Relaxed structures from a DFT study of the threading screw (c-type) dislocation in AlN (P63mc)

They can include metastable forms and reference structures, such as a clean host or a free molecule. Learned potentials proposed many of the starting structures, and made any amorphous part.

A clean dipole's atoms and cell (336 Al and 336 N atoms), relaxed in r2SCAN:
672
Lattice="17.1523 -18.8313 2.4878 20.1554 18.8313 -2.5035 0 0 9.9566" pbc="T T T"
N 15.022 13.002 -1.385
N 16.559 10.307 -1.334
N 22.755 10.33 -1.31
N 24.312 13.013 -1.305
N 19.659 10.315 -1.247
N 18.116 13.009 -1.198
N 21.214 13.022 -1.175
N 19.666 15.713 -0.975
N 22.767 15.719 -1.015
Al 13.426 8.531 -0.949
Al 25.888 8.529 -0.938
Al 14.988 11.205 -0.837
Al 24.331 11.211 -0.787
Al 14.971 5.828 -0.701
Al 24.3 5.887 -0.72
Al 16.538 8.516 -0.727
Al 22.76 8.541 -0.718
Al 18.101 11.203 -0.67
Al 21.214 11.215 -0.654
Al 18.089 5.829 -0.558
Al 21.205 5.838 -0.562
Al 19.652 8.521 -0.649
Al 16.552 13.881 -0.624
Al 22.779 13.897 -0.573
Al 19.663 13.893 -0.524
Al 16.521 3.14 -0.38
Al 22.78 3.158 -0.402
Al 19.654 3.148 -0.328
Al 18.11 16.571 -0.321
Al 21.219 16.58 -0.305
N 4.123 3.18 -0.245
Al 14.932 0.474 -0.05
N 32.115 3.164 -0.109
Al 18.094 0.464 -0.041
Al 21.221 0.477 -0.022
Al 24.366 0.508 -0.016
N 8.516 0.764 -0.027
N 7.143 3.338 0.021
Al 2.573 2.237 0.206
Al 22.812 -2.205 0.34
Al 33.69 2.216 0.272
Al 5.655 2.255 0.326
Al 13.428 -2.224 0.43
N 30.513 5.809 0.39
N 8.808 5.861 0.441
N 27.573 -3.09 0.457
Al 30.617 2.259 0.533
N 28.972 3.096 0.526
Al 25.942 -2.125 0.598
N 10.359 8.536 0.623
N 28.961 8.506 0.636
Al 24.373 -4.881 0.728
Al 8.677 2.514 0.674
N 10.397 3.205 0.656
Al 32.118 4.905 0.722
N 29.066 -5.808 0.763
N 8.809 -3.074 0.805
Al 7.168 5.029 0.805
N 27.42 5.799 0.823
N 7.261 -5.811 0.911
Al 11.947 -4.954 0.863
N 11.906 5.835 0.888
Al 25.921 -7.59 1.002
Al 8.77 7.643 1.043
N 13.456 8.52 0.951
N 25.862 8.512 0.962
Al 10.393 -7.628 1.1
Al 27.46 -4.89 1.105
N 30.655 -3.132 1.074
Al 10.449 -2.241 1.136
N 10.696 -0.326 1.053
N 15.014 11.206 1.063
N 24.309 11.217 1.115
Al 29.006 4.855 1.173
N 14.984 5.788 1.199
N 24.321 5.802 1.178
N 16.55 8.503 1.173
N 22.757 8.517 1.182
N 18.109 11.21 1.23
N 21.208 11.218 1.246
Al 8.853 -4.902 1.315
N 5.694 -3.143 1.284
N 13.391 3.031 1.336
N 25.943 3.041 1.25
Al 10.318 4.932 1.283
N 18.096 5.801 1.345
N 21.211 5.806 1.34
N 19.654 8.51 1.252
N 16.568 13.905 1.276
N 22.762 13.919 1.327
Al 7.294 -7.614 1.445
Al 29.024 -7.601 1.35
N 33.723 -3.131 1.42
Al 11.873 7.631 1.41
Al 27.446 7.596 1.391
N 19.663 13.913 1.375
Al 29.046 -2.366 1.538
N 29.159 -0.47 1.541
N 16.529 3.089 1.525
N 22.801 3.088 1.505
Al 13.428 10.314 1.515
Al 30.596 -4.944 1.569
N 19.664 3.106 1.575
Al 25.889 10.304 1.561
N 18.112 16.601 1.577
N 21.214 16.609 1.594
Al 5.73 -4.948 1.729
N 7.02 -0.513 1.669
N 32.258 -0.459 1.733
Al 27.515 2.018 1.735
Al 13.402 4.901 1.714
Al 25.915 4.901 1.67
Al 14.975 7.611 1.693
Al 24.335 7.618 1.693
Al 16.542 10.302 1.744
Al 14.993 12.983 1.702
N 1.043 -0.42 1.801
N 4.106 -0.408 1.761
N 35.276 -0.426 1.788
N 14.957 0.371 1.84
Al 18.096 7.616 1.845
Al 21.216 7.62 1.846
Al 19.659 10.309 1.831
Al 22.775 10.314 1.769
Al 24.335 12.999 1.779
Al 7.237 -2.294 1.881
N 18.112 0.414 1.854
N 21.254 0.418 1.871
N 24.465 0.359 1.892
Al 11.857 2.107 1.921
Al 16.531 4.923 1.945
Al 22.784 4.924 1.928
Al 18.105 12.994 1.881
Al 21.221 13.002 1.903
Al 32.161 -2.29 2.029
Al 8.62 0.45 1.959
Al 19.657 4.933 2.009
Al 4.175 -2.25 2.107
Al 24.376 2.223 2.144
N 2.58 2.275 2.108
Al 19.663 15.683 2.102
Al 22.782 15.691 2.061
N 15.065 -15.684 2.23
N 18.175 -15.674 2.179
N 16.569 -2.282 2.17
N 19.697 -2.266 2.154
N 22.829 -2.275 2.232
N 11.667 0.18 2.176
Al 14.972 2.22 2.169
Al 18.102 2.248 2.244
N 5.687 2.269 2.222
Al 21.235 2.252 2.247
N 33.67 2.259 2.176
N 13.443 -2.355 2.322
N 27.965 0.151 2.31
N 16.603 -13.003 2.412
N 19.717 -12.981 2.415
N 18.146 -4.947 2.378
N 21.267 -4.938 2.426
Al 30.779 0.468 2.377
N 30.592 2.285 2.383
N 18.155 -10.311 2.504
N 16.594 -7.64 2.525
N 19.708 -7.617 2.507
N 15.034 -4.974 2.482
N 25.983 -2.294 2.508
Al 16.562 -0.448 2.541
Al 19.685 -0.434 2.547
Al 2.585 0.438 2.486
Al 5.644 0.415 2.505
Al 33.745 0.419 2.513
Al 36.811 0.434 2.483
N 8.777 2.358 2.505
N 13.48 -13.008 2.558
N 22.812 -12.922 2.576
N 15.039 -10.334 2.584
N 21.265 -10.279 2.572
N 22.833 -7.61 2.638
N 24.391 -4.934 2.623
Al 13.449 -0.526 2.614
Al 22.827 -0.436 2.572
N 32.087 4.93 2.622
Al 16.632 -16.604 2.694
N 13.483 -7.674 2.69
N 7.224 4.976 2.699
N 11.915 -10.333 2.811
N 24.396 -10.287 2.789
N 11.93 -5.036 2.751
Al 18.142 -3.126 2.824
Al 26.058 -0.46 2.771
Al 4.131 3.132 2.828
Al 18.166 -13.908 2.926
N 25.948 -7.615 2.901
Al 15.041 -3.154 2.919
Al 21.257 -3.114 2.862
N 8.807 7.62 2.943
Al 15.062 -13.919 2.99
Al 21.262 -13.886 3.001
N 10.358 -7.648 2.999
Al 19.704 -5.81 3.026
N 27.502 -4.953 3.003
Al 24.377 -3.105 3.037
N 10.364 -2.453 2.995
Al 32.106 3.098 3.004
Al 16.611 -11.226 3.09
Al 19.71 -11.202 3.087
Al 18.158 -8.518 3.101
Al 16.606 -5.834 3.051
Al 22.813 -5.802 3.149
Al 7.237 3.127 3.074
N 28.93 4.883 3.081
Al 13.502 -11.233 3.242
Al 22.8 -11.164 3.24
Al 15.061 -8.548 3.191
Al 21.257 -8.492 3.162
N 29.061 -7.613 3.25
Al 13.516 -5.884 3.234
N 8.79 -4.961 3.218
N 10.367 4.867 3.184
N 7.253 -7.623 3.347
Al 11.99 -3.268 3.279
N 11.905 7.602 3.309
N 27.403 7.602 3.294
Al 11.946 -8.548 3.424
Al 24.365 -8.498 3.366
Al 25.908 -5.822 3.436
N 29.102 -2.422 3.374
N 13.455 10.308 3.416
Al 10.392 -11.242 3.535
N 30.637 -4.952 3.471
Al 8.77 5.821 3.511
Al 30.544 5.787 3.45
N 25.862 10.314 3.462
Al 10.392 -5.863 3.587
N 5.696 -4.923 3.633
Al 27.453 -3.197 3.593
Al 10.342 -0.717 3.558
N 27.254 2.161 3.645
N 13.466 4.893 3.606
N 25.823 4.926 3.552
N 15.004 7.606 3.593
N 24.3 7.627 3.589
N 16.556 10.313 3.644
N 15.001 13.016 3.602
Al 27.471 -8.505 3.678
Al 28.845 3.132 3.702
N 18.104 7.614 3.744
N 21.206 7.62 3.745
Al 10.322 8.525 3.705
Al 28.993 8.499 3.713
N 19.66 10.32 3.731
N 22.764 10.331 3.668
N 24.332 13.039 3.681
Al 8.837 -8.541 3.751
Al 29.023 -5.83 3.84
N 7.226 -2.28 3.758
N 8.833 0.159 3.759
N 11.97 2.131 3.812
Al 10.254 3.046 3.775
N 16.555 4.91 3.844
N 22.745 4.912 3.826
N 18.108 13.02 3.782
N 21.22 13.028 3.804
Al 8.81 -3.216 3.9
N 32.165 -2.253 3.919
Al 29.142 -0.637 3.894
N 19.652 4.919 3.907
Al 11.871 5.814 3.948
Al 27.422 5.824 3.91
Al 7.284 -5.847 3.996
N 4.161 -2.217 4.01
N 24.255 2.19 4.026
Al 13.425 8.52 4.028
Al 25.885 8.521 4.04
N 19.662 15.72 4.004
N 22.786 15.735 3.965
N 15.025 2.199 4.06
N 18.111 2.222 4.142
N 21.199 2.223 4.143
Al 14.981 11.211 4.141
Al 30.588 -3.214 4.209
N 30.659 0.423 4.211
Al 24.311 5.853 4.245
Al 16.537 8.521 4.248
Al 24.339 11.223 4.191
Al 25.823 3.172 4.297
Al 14.98 5.832 4.271
Al 19.655 8.524 4.328
Al 22.769 8.536 4.256
Al 18.098 11.21 4.307
Al 21.218 11.218 4.323
Al 5.738 -3.154 4.397
N 16.617 -0.486 4.431
N 19.678 -0.472 4.44
N 33.706 0.446 4.407
N 2.615 0.468 4.386
N 5.745 0.463 4.396
N 36.807 0.462 4.382
Al 13.441 3.154 4.394
Al 18.095 5.835 4.419
Al 21.211 5.839 4.415
Al 16.538 13.898 4.351
Al 22.786 13.909 4.405
Al 33.698 -3.16 4.5
N 13.61 -0.552 4.466
N 22.746 -0.489 4.453
Al 19.662 13.898 4.453
N 16.626 -16.565 4.596
N 25.812 -0.542 4.624
Al 7.4 -0.439 4.622
Al 16.551 3.148 4.603
Al 22.758 3.153 4.596
N 18.147 -3.158 4.724
N 4.168 3.158 4.729
Al 19.657 3.152 4.652
Al 18.1 16.574 4.661
Al 21.224 16.584 4.673
N 18.168 -13.881 4.826
N 15.045 -3.185 4.819
N 21.259 -3.15 4.764
Al 4.187 -0.462 4.847
Al 32.122 -0.485 4.782
N 15.049 -13.889 4.891
N 21.282 -13.87 4.901
N 19.713 -5.83 4.926
N 24.373 -3.164 4.942
Al 1.062 -0.46 4.879
Al 35.26 -0.474 4.87
Al 12.148 0.431 4.942
Al 15.093 0.447 4.919
Al 18.14 0.46 4.933
Al 21.214 0.46 4.938
Al 24.261 0.455 4.933
N 32.033 3.112 4.911
N 16.606 -11.213 4.99
N 19.722 -11.194 4.988
N 18.16 -8.521 5.002
N 16.6 -5.851 4.951
N 7.325 3.161 5.001
N 13.481 -11.221 5.143
N 22.834 -11.178 5.14
N 15.05 -8.553 5.091
N 21.276 -8.503 5.063
N 13.509 -5.917 5.133
N 22.833 -5.829 5.051
N 12.027 -3.35 5.146
Al 19.694 -2.228 5.234
Al 2.595 2.232 5.179
Al 33.657 2.208 5.249
Al 15.071 -15.714 5.309
Al 18.179 -15.703 5.261
N 11.916 -8.551 5.326
N 24.397 -8.513 5.268
N 25.951 -5.839 5.34
Al 16.601 -2.238 5.252
Al 22.793 -2.223 5.321
N 10.805 -0.816 5.295
Al 27.24 0.326 5.308
Al 5.708 2.224 5.284
N 30.503 5.827 5.347
N 10.355 -11.24 5.434
Al 13.518 -2.266 5.423
N 8.821 5.854 5.407
Al 16.613 -13.021 5.491
Al 19.716 -13.005 5.492
N 10.357 -5.864 5.494
Al 18.153 -4.926 5.457
Al 21.257 -4.917 5.504
N 27.485 -3.196 5.468
Al 30.512 2.148 5.523
Al 13.504 -13.03 5.64
Al 18.159 -10.317 5.582
N 27.508 -8.521 5.58
Al 16.606 -7.633 5.604
Al 19.707 -7.611 5.587
Al 15.057 -4.951 5.558
Al 25.884 -2.274 5.603
N 28.881 3.148 5.564
N 10.358 8.542 5.603
N 28.962 8.526 5.614
Al 22.802 -12.983 5.663
Al 15.058 -10.342 5.664
Al 21.259 -10.296 5.653
N 8.802 -8.54 5.651
Al 22.815 -7.607 5.717
N 29.06 -5.828 5.741
Al 24.358 -4.92 5.705
N 28.748 -0.548 5.652
N 10.385 3.125 5.694
Al 32.093 4.896 5.683
Al 7.21 4.968 5.745
Al 13.516 -7.677 5.776
N 8.808 -3.178 5.781
N 11.919 5.837 5.842
N 27.391 5.844 5.807
Al 11.943 -10.346 5.887
Al 24.372 -10.302 5.866
N 7.258 -5.829 5.899
Al 12.002 -5.05 5.866
Al 10.519 -2.527 5.885
Al 8.735 2.389 5.945
N 13.455 8.533 5.927
N 25.857 8.542 5.941
Al 25.919 -7.61 5.985
Al 8.769 7.642 6.021
N 15.007 11.226 6.04
Al 10.391 -7.649 6.077
Al 27.458 -4.927 6.111
N 30.58 -3.112 6.095
Al 29.009 4.944 6.149
N 24.256 5.888 6.139
N 16.554 8.525 6.149
N 24.314 11.239 6.091
N 25.709 3.27 6.153
Al 10.319 4.95 6.214
N 15.01 5.837 6.173
N 19.65 8.524 6.228
N 22.741 8.551 6.154
N 18.108 11.22 6.207
N 21.206 11.232 6.222
N 16.569 13.913 6.249
Al 29.025 -7.613 6.329
Al 8.843 -4.948 6.327
N 5.764 -3.054 6.301
N 13.501 3.178 6.282
N 18.099 5.821 6.32
N 21.193 5.829 6.315
N 22.767 13.927 6.304
Al 7.288 -7.627 6.428
N 33.694 -3.104 6.399
Al 28.972 -2.159 6.386
Al 11.872 7.637 6.38
Al 27.442 7.635 6.377
N 19.664 13.917 6.352
N 16.559 3.122 6.503
N 22.736 3.133 6.493
Al 13.425 10.329 6.493
Al 25.894 10.332 6.541
Al 30.565 -4.923 6.562
N 7.45 -0.192 6.649
N 19.65 3.124 6.553
Al 25.825 5.035 6.645
N 18.122 16.604 6.558
N 21.217 16.611 6.571
Al 5.758 -4.902 6.708
N 4.192 -0.386 6.742
N 32.088 -0.376 6.706
Al 27.286 2.518 6.655
Al 13.439 4.979 6.703
Al 14.984 7.641 6.674
Al 24.311 7.671 6.674
Al 16.541 10.319 6.721
Al 22.773 10.337 6.746
Al 14.985 13.008 6.674
Al 7.352 -2.127 6.807
N 1.059 -0.416 6.777
N 35.249 -0.424 6.767
N 15.117 0.421 6.815
N 18.132 0.424 6.835
N 21.172 0.425 6.841
N 24.127 0.419 6.81
N 12.296 0.57 6.768
Al 11.953 2.341 6.823
Al 18.096 7.631 6.822
Al 21.21 7.639 6.823
Al 19.658 10.319 6.808
Al 24.346 13.019 6.752
Al 16.54 4.947 6.923
Al 22.758 4.959 6.909
Al 18.106 12.999 6.858
Al 21.223 13.009 6.881
Al 32.113 -2.249 6.98
N 26.825 0.751 6.975
Al 19.651 4.947 6.987
Al 22.786 15.693 7.041
N 19.692 -2.267 7.139
Al 4.198 -2.226 7.096
Al 10.731 -0.423 7.08
N 2.59 2.281 7.078
Al 15 2.264 7.132
Al 24.313 2.267 7.097
N 33.659 2.27 7.146
Al 19.669 15.683 7.081
N 15.046 -15.692 7.209
N 18.183 -15.683 7.16
N 16.592 -2.271 7.156
N 22.797 -2.266 7.229
N 5.707 2.343 7.18
Al 18.103 2.257 7.222
Al 21.205 2.261 7.218
N 13.495 -2.249 7.321
N 16.601 -13.008 7.391
N 19.728 -12.994 7.394
N 18.147 -4.952 7.358
N 21.265 -4.947 7.405
Al 5.752 0.482 7.43
N 30.529 2.273 7.437
N 13.47 -13.018 7.54
N 18.156 -10.316 7.483
N 16.592 -7.638 7.505
N 19.711 -7.625 7.487
N 15.033 -4.956 7.459
N 25.904 -2.256 7.483
Al 16.608 -0.436 7.537
Al 19.658 -0.434 7.535
Al 2.615 0.446 7.455
Al 33.708 0.429 7.463
Al 36.809 0.434 7.455
N 22.84 -12.971 7.558
N 15.035 -10.332 7.565
N 21.275 -10.296 7.551
N 22.835 -7.615 7.618
N 24.385 -4.933 7.607
Al 13.606 -0.403 7.586
Al 22.683 -0.425 7.579
Al 25.59 -0.44 7.604
Al 30.713 0.482 7.649
N 32.085 4.947 7.577
N 7.223 5.045 7.63
Al 16.626 -16.606 7.67
N 13.479 -7.649 7.676
N 11.914 -10.322 7.787
N 24.403 -10.29 7.766
N 11.935 -4.959 7.759
Al 18.142 -3.132 7.805
Al 21.241 -3.127 7.843
N 10.441 -2.202 7.779
N 8.764 2.482 7.77
Al 4.121 3.145 7.812
Al 18.169 -13.913 7.904
N 25.958 -7.591 7.886
Al 15.047 -3.132 7.891
N 8.799 7.657 7.92
Al 15.056 -13.924 7.97
Al 21.272 -13.903 7.986
N 10.359 -7.614 7.978
Al 16.6 -5.83 8.028
Al 19.703 -5.818 8.005
N 27.521 -4.863 8.012
Al 24.349 -3.116 8.03
Al 32.125 3.121 7.956
N 28.993 4.996 8.035
Al 16.608 -11.227 8.069
Al 19.713 -11.21 8.066
Al 18.157 -8.521 8.08
Al 21.261 -8.502 8.141
Al 22.811 -5.808 8.131
Al 8.801 0.684 8.128
Al 7.133 3.264 8.119
N 10.368 4.994 8.108
Al 13.497 -11.234 8.22
Al 22.814 -11.184 8.214
Al 15.055 -8.54 8.172
N 29.06 -7.587 8.23
Al 13.512 -5.849 8.224
N 8.817 -4.856 8.226
Al 11.964 -3.135 8.227
Al 24.372 -8.492 8.343
N 7.264 -7.589 8.328
N 11.91 7.628 8.282
N 27.408 7.627 8.275
Al 11.944 -8.531 8.402
Al 25.925 -5.783 8.416
N 29.152 -2.059 8.355
Al 30.583 5.842 8.443
N 13.457 10.318 8.393
N 25.864 10.324 8.441
Al 10.395 -11.222 8.509
N 30.622 -4.89 8.458
Al 27.512 -3.039 8.519
N 27.339 2.682 8.469
N 25.796 5.026 8.542
Al 8.755 5.872 8.492
Al 10.398 -5.819 8.572
N 5.717 -4.881 8.602
Al 29.023 3.242 8.612
N 13.446 4.91 8.608
N 15.003 7.609 8.577
N 24.288 7.658 8.573
Al 8.843 -8.518 8.731
Al 27.474 -8.493 8.657
N 7.263 -2.097 8.709
N 11.87 2.267 8.69
N 18.103 7.61 8.724
N 21.201 7.621 8.725
Al 10.322 8.544 8.68
Al 29.001 8.515 8.693
Al 29.024 -5.796 8.823
Al 27.318 0.847 8.761
Al 10.329 3.264 8.76
N 16.546 4.91 8.824
N 22.743 4.933 8.81
Al 8.909 -3.042 8.858
N 32.207 -2.211 8.872
N 19.648 4.917 8.888
Al 27.445 5.841 8.88
Al 11.868 5.859 8.945
Al 7.306 -5.801 8.973
N 4.162 -2.199 8.991
N 14.971 2.22 9.032
N 24.325 2.256 8.998
Al 30.587 -3.114 9.135
N 18.095 2.224 9.123
N 21.209 2.229 9.12
Al 5.764 -3.119 9.344
N 2.575 0.484 9.349
N 5.617 0.535 9.314
N 36.815 0.47 9.35
Al 25.856 3.289 9.318
N 16.517 -0.457 9.437
N 19.663 -0.457 9.436
Al 11.565 0.458 9.442
N 33.758 0.471 9.352
Al 13.374 3.134 9.384
Al 33.71 -3.162 9.474
N 13.297 -0.408 9.489
N 22.792 -0.437 9.482
N 25.927 -0.347 9.479
N 30.773 0.464 9.484
N 16.624 -16.565 9.569
Al 29.157 -0.427 9.582
N 18.125 -3.14 9.705
N 21.265 -3.133 9.742
N 18.168 -13.879 9.803
N 14.98 -3.137 9.792
Al 32.269 -0.516 9.82
Al 35.286 -0.468 9.844
Al 4.122 -0.442 9.815
Al 7.104 -0.428 9.808
N 15.05 -13.888 9.869
N 21.278 -13.856 9.884
N 16.581 -5.829 9.928
N 19.709 -5.816 9.905
N 24.428 -3.101 9.928
Al 1.051 -0.459 9.856
N 16.603 -11.205 9.968
N 19.718 -11.185 9.965
N 18.155 -8.51 9.98
N 21.275 -8.487 10.039
N 22.843 -5.802 10.031
N 13.482 -11.211 10.119
N 22.828 -11.15 10.109
N 15.039 -8.53 10.069
N 13.472 -5.853 10.116
N 11.844 -3.177 10.125
Al 18.179 -15.704 10.236
N 24.398 -8.49 10.242
Al 16.562 -2.226 10.23
Al 19.687 -2.222 10.214
Al 15.072 -15.714 10.286
N 11.916 -8.526 10.3
N 25.962 -5.804 10.311
N 10.373 -11.202 10.409
Al 18.144 -4.914 10.436
Al 16.612 -13.017 10.469
Al 19.71 -12.996 10.473
N 10.342 -5.842 10.464
Al 15.037 -4.922 10.541
Al 21.257 -4.903 10.484
Al 13.508 -13.023 10.612
Al 22.793 -12.945 10.633
Al 15.056 -10.328 10.641
Al 18.156 -10.308 10.56
Al 21.253 -10.279 10.629
N 8.806 -8.525 10.629
N 27.509 -8.502 10.555
Al 16.6 -7.618 10.582
Al 19.703 -7.599 10.565
Al 22.816 -7.587 10.694
Al 24.364 -10.278 10.844
Al 13.503 -7.639 10.751
Al 11.955 -10.319 10.867
